Relaxed point defects in SrCa3Hf4O12 (R3c)

Each is one defect in a periodic cell, named by the atoms that it adds and removes. Nearby atoms may have rearranged, and its site needn't be the most stable one. Unless it was free, the lattice is the bulk crystal's, which may come from another functional.

One O vacancy (Ca12Hf16O47Sr4), relaxed in r2SCAN:
79
Lattice="5.68 9.8381 0 0 -19.6762 0 5.68 3.2794 -9.4434" pbc="T T T"
Hf 5.664 -6.576 -9.295
Hf 8.534 -1.643 -9.317
Hf 5.68 3.283 -9.334
Hf 8.51 8.217 -9.304
O 7.324 -10.168 -8.264
O 5.145 -8.268 -8.295
O 7.386 -6.152 -8.268
O 8.093 -3.372 -8.312
O 10.242 -1.258 -8.264
O 7.297 -0.368 -8.29
O 10.063 4.482 -8.252
O 8.006 6.504 -8.293
O 10.225 8.689 -8.304
O 10.174 -5.288 -8.229
O 5.173 1.62 -8.234
O 7.37 3.676 -8.215
Sr 5.679 -3.287 -8.064
Ca 8.507 1.627 -7.858
Ca 5.666 -13.116 -7.816
Ca 8.53 -8.197 -7.807
Hf 5.675 -9.829 -6.98
Hf 8.509 -4.911 -6.94
Hf 5.688 -0.015 -6.945
Hf 8.514 4.947 -6.93
O 6.793 5.445 -5.966
O 4.045 -13.46 -5.919
O 6.172 -11.482 -5.861
O 3.985 -9.409 -5.885
O 6.873 -8.57 -5.876
O 8.944 -6.64 -5.939
O 6.796 -4.523 -5.899
O 4.023 -3.618 -5.895
O 6.214 -1.691 -5.911
O 3.961 0.409 -5.924
O 6.963 1.224 -5.942
Sr 5.696 3.284 -5.713
Ca 5.748 -6.557 -5.451
Ca 8.523 -1.609 -5.457
Ca 8.499 8.205 -5.451
Hf 2.822 -8.167 -4.587
Hf 5.683 -3.269 -4.609
Hf 2.866 1.639 -4.581
Hf 5.667 6.554 -4.581
O 4.401 -11.874 -3.578
O 2.342 -9.895 -3.58
O 4.545 -7.656 -3.632
O 7.31 -6.916 -3.562
O 2.409 -0.086 -3.585
O 7.4 6.968 -3.568
O 5.208 -4.909 -3.474
O 7.372 -2.874 -3.509
O 4.496 -1.999 -3.509
O 4.573 2.018 -3.539
O 7.32 2.923 -3.524
O 5.144 4.871 -3.548
Sr 5.673 -9.816 -3.353
Ca 2.83 -14.74 -3.094
Ca 2.865 -4.935 -3.13
Ca 5.677 -0.003 -3.087
Hf 2.851 -11.455 -2.223
Hf 5.688 -6.564 -2.222
Hf 2.82 -1.64 -2.224
Hf 5.672 3.286 -2.248
O 1.28 -15.168 -1.217
O 3.338 -13.166 -1.202
O 1.132 -10.962 -1.226
O 4.035 -10.156 -1.185
O 6.213 -8.252 -1.194
O 3.956 -6.16 -1.208
O 3.266 -3.364 -1.223
O 1.11 -1.259 -1.177
O 4.044 -0.351 -1.195
O 3.98 3.676 -1.15
O 1.178 -5.289 -1.15
O 6.162 1.634 -1.118
Sr 5.683 -3.273 -0.997
Ca 2.813 -8.2 -0.723
Ca 2.838 1.653 -0.725
Ca 5.684 6.55 -0.731
